Relaxed surfaces of Pb2GeSiO6 (P-31c)

Miller indices refer to the conventional cell with roughly a = 4.9 Å, c = 14.2 Å. A slab's termination, or an adsorbate's site, needn't be the most stable one. Unless it was free, the lattice is the bulk crystal's, which may come from another functional.

A (0001) slab (2 Ge, 12 O, 4 Pb and 2 Si atoms), relaxed in r2SCAN+rVV10:
20
Lattice="4.8939 0 0 -2.447 4.2383 0 0 0 25.93" pbc="T T F"
Pb 2.447 1.413 7.195
O -0.599 1.472 8.425
O 1.472 2.983 8.425
O -0.872 4.021 8.425
Ge 0 0 9.436
Si 0 2.826 9.435
O 0.594 1.472 10.447
O -1.469 2.988 10.447
O 0.876 4.017 10.447
Pb 2.447 1.413 11.672
Pb 0 2.826 14.258
O 1.571 0.222 15.483
O 3.916 1.25 15.483
O 1.853 2.767 15.483
Ge 0 0 16.494
Si 2.447 1.413 16.495
O 3.319 0.217 17.505
O 0.975 1.255 17.505
O 3.046 2.766 17.505
Pb 0 2.826 18.735

A (0001) slab (4 Ge, 24 O, 8 Pb and 4 Si atoms), relaxed in r2SCAN+rVV10 with the first 20 atoms held:
40
Lattice="4.8939 0 0 -2.447 4.2383 0 0 0 39.9821" pbc="T T F"
Pb 0 2.826 14.236
O 1.572 0.223 15.464
O 3.915 1.25 15.464
O 1.854 2.765 15.464
Ge 0 0 16.478
Si 2.447 1.413 16.478
O 3.322 0.223 17.492
O 0.979 1.25 17.492
O 3.04 2.765 17.492
Pb 0 2.826 18.72
Pb 2.447 1.413 21.262
O -0.593 1.473 22.49
O 1.468 2.988 22.49
O -0.875 4.016 22.49
Ge 0 0 23.504
Si 0 2.826 23.504
O 0.593 1.473 24.518
O -1.468 2.988 24.518
O 0.875 4.016 24.518
Pb 2.447 1.413 25.746
Pb 2.447 1.413 7.195
O -0.599 1.472 8.425
O 1.472 2.983 8.425
O -0.872 4.021 8.425
Ge 0 0 9.436
Si 0 2.826 9.435
O 0.594 1.472 10.447
O -1.469 2.988 10.447
O 0.876 4.017 10.447
Pb 2.447 1.413 11.672
Pb 0 2.826 28.31
O 1.571 0.222 29.535
O 3.916 1.25 29.535
O 1.853 2.767 29.535
Ge 0 0 30.546
Si 2.447 1.413 30.547
O 3.319 0.217 31.557
O 0.975 1.255 31.557
O 3.046 2.766 31.557
Pb 0 2.826 32.787
